Relaxed surfaces of AuAgSb2Li4 (P-4m2)

Miller indices refer to the conventional cell with roughly a = 4.7 Å, c = 6.6 Å. A slab's termination, or an adsorbate's site, needn't be the most stable one. Unless it was free, the lattice is the bulk crystal's, which may come from another functional.

A (100) slab (3 Ag, 3 Au, 12 Li and 6 Sb atoms), relaxed in r2SCAN with the first 8 atoms held:
24
Lattice="4.6536 0 0 0 6.5935 0 0 0 26.034" pbc="T T F"
Au 0 0 11.854
Sb 2.327 1.652 11.854
Li 0 3.297 11.854
Li 2.327 5.029 11.854
Li 2.327 0 14.18
Li 0 1.565 14.18
Ag 2.327 3.297 14.18
Sb 0 4.941 14.18
Sb 2.327 1.589 6.962
Li 0 3.01 7.231
Li 2.327 5.224 7.313
Au 0 0.276 7.634
Ag 2.327 3.211 9.395
Li 2.327 0.13 9.478
Sb 0 4.866 9.496
Li 0 1.711 9.748
Li 2.327 5.133 16.412
Li 0 3.468 16.546
Au 0 6.505 16.522
Sb 2.327 1.605 16.564
Ag 2.327 3.529 18.536
Li 0 1.709 18.593
Li 2.327 6.356 18.926
Sb 0 4.972 18.986

A (101) slab (6 Ag, 6 Au, 24 Li and 12 Sb atoms), relaxed in r2SCAN with the first 20 atoms held:
48
Lattice="8.0703 0 0 0 9.3072 0 0 0 25.806" pbc="T T F"
Li 5.323 0 11.002
Li 5.323 4.654 11.002
Li 1.425 2.327 11.099
Li 1.425 6.98 11.099
Au 2.703 0 12.001
Ag 6.739 2.327 12.001
Au 2.703 4.654 12.001
Ag 6.739 6.98 12.001
Sb 0.012 0 12.949
Sb 0.012 4.654 12.949
Sb 4.053 2.327 12.954
Sb 4.053 6.98 12.954
Li 5.397 0 13.902
Li 1.362 2.327 13.902
Li 5.397 4.654 13.902
Li 1.362 6.98 13.902
Li 2.64 0 14.804
Li 2.64 4.654 14.804
Li 6.812 2.327 14.901
Li 6.812 6.98 14.901
Li 7.98 0 7.485
Li 4.169 2.349 7.494
Li 4.169 6.958 7.494
Ag 1.366 2.349 8.422
Ag 1.366 6.958 8.422
Au 5.387 0 8.454
Au 5.409 4.654 8.521
Sb 2.693 0 8.748
Sb 6.751 2.31 8.929
Sb 2.731 4.654 8.899
Sb 6.751 6.998 8.929
Li 0.015 4.654 9.835
Li 0.025 0 10.189
Li 4.038 2.321 10.156
Li 4.038 6.986 10.156
Au 0.091 4.654 15.598
Ag 4.036 2.398 15.922
Ag 4.036 6.91 15.922
Au 0.034 0 16.007
Sb 5.314 0 16.646
Sb 1.328 2.399 16.847
Sb 5.562 4.654 16.808
Sb 1.328 6.908 16.847
Li 2.645 0 17.586
Li 6.663 2.086 17.62
Li 2.952 4.654 17.565
Li 6.663 7.221 17.62
Li 0.008 4.654 18.122

A (112) slab (5 Ag, 5 Au, 20 Li and 10 Sb atoms), relaxed in r2SCAN with the first 8 atoms held:
40
Lattice="6.5812 0 0 0 9.3159 0 0 0 23.8343" pbc="T T F"
Sb 1.645 0.01 11.914
Li 0 2.342 11.917
Au 3.291 2.342 11.917
Li 4.936 4.612 11.858
Sb 1.645 4.674 11.92
Li 0 7 11.917
Ag 3.291 7 11.917
Li 4.936 0.072 11.976
Sb 1.66 4.671 7.047
Sb 1.703 9.313 7.054
Li 0.31 7.01 7.169
Li 0.247 2.335 7.342
Li 4.708 9.236 7.391
Li 4.818 4.733 7.479
Ag 3.071 2.35 7.552
Au 3.029 6.978 7.717
Au 0.134 4.509 9.491
Li 3.119 4.634 9.532
Ag 0.087 9.284 9.483
Sb 4.97 2.279 9.555
Sb 5.044 6.925 9.561
Li 3.158 9.193 9.558
Li 1.455 6.856 9.72
Li 1.619 2.27 9.785
Li 1.619 2.414 14.05
Li 1.455 7.143 14.114
Li 3.119 0.05 14.302
Au 0.134 0.175 14.343
Sb 4.97 2.405 14.28
Li 3.158 4.807 14.276
Sb 5.044 7.075 14.274
Ag 0.087 4.715 14.352
Au 3.029 7.022 16.117
Ag 3.071 2.334 16.282
Li 4.708 4.764 16.443
Li 4.818 9.267 16.356
Li 0.247 2.349 16.492
Li 0.31 6.99 16.666
Sb 1.66 0.013 16.787
Sb 1.703 4.687 16.78

A (201) slab (5 Ag, 5 Au, 20 Li and 10 Sb atoms), relaxed in r2SCAN with the first 16 atoms held:
40
Lattice="4.6536 0 0 0 13.984 0 0 0 25.8916" pbc="T T F"
Li 0 1.56 11.012
Ag 2.327 8.552 11.012
Li 2.327 3.194 11.588
Sb 0 10.103 11.559
Au 0 4.669 12.109
Li 2.327 11.661 12.109
Li 0 13.136 12.63
Sb 2.327 6.227 12.659
Ag 2.327 0.786 13.206
Li 0 7.778 13.206
Sb 0 2.337 13.753
Li 2.327 9.411 13.783
Li 2.327 3.895 14.303
Au 0 10.887 14.303
Li 0 5.37 14.824
Sb 2.327 12.445 14.853
Li 2.327 5.055 7.422
Sb 2.327 7.909 8.111
Au 0 6.434 8.261
Li 0 0.638 8.459
Li 0 9.179 8.803
Ag 2.327 2.391 9.009
Sb 0 3.826 9.075
Li 2.327 10.951 9.369
Li 2.327 5.615 9.954
Au 0 12.384 10.035
Sb 2.327 13.881 10.189
Li 0 7.029 10.724
Li 0 0.263 15.541
Ag 2.327 7.021 15.45
Sb 0 8.57 15.971
Li 2.327 1.954 16.053
Li 2.327 9.903 16.446
Li 0 11.933 16.843
Sb 2.327 4.653 17.026
Au 0 3.111 17.145
Ag 2.327 13.599 17.355
Li 0 6.133 17.616
Sb 0 0.633 18.384
Li 2.327 2.316 18.743
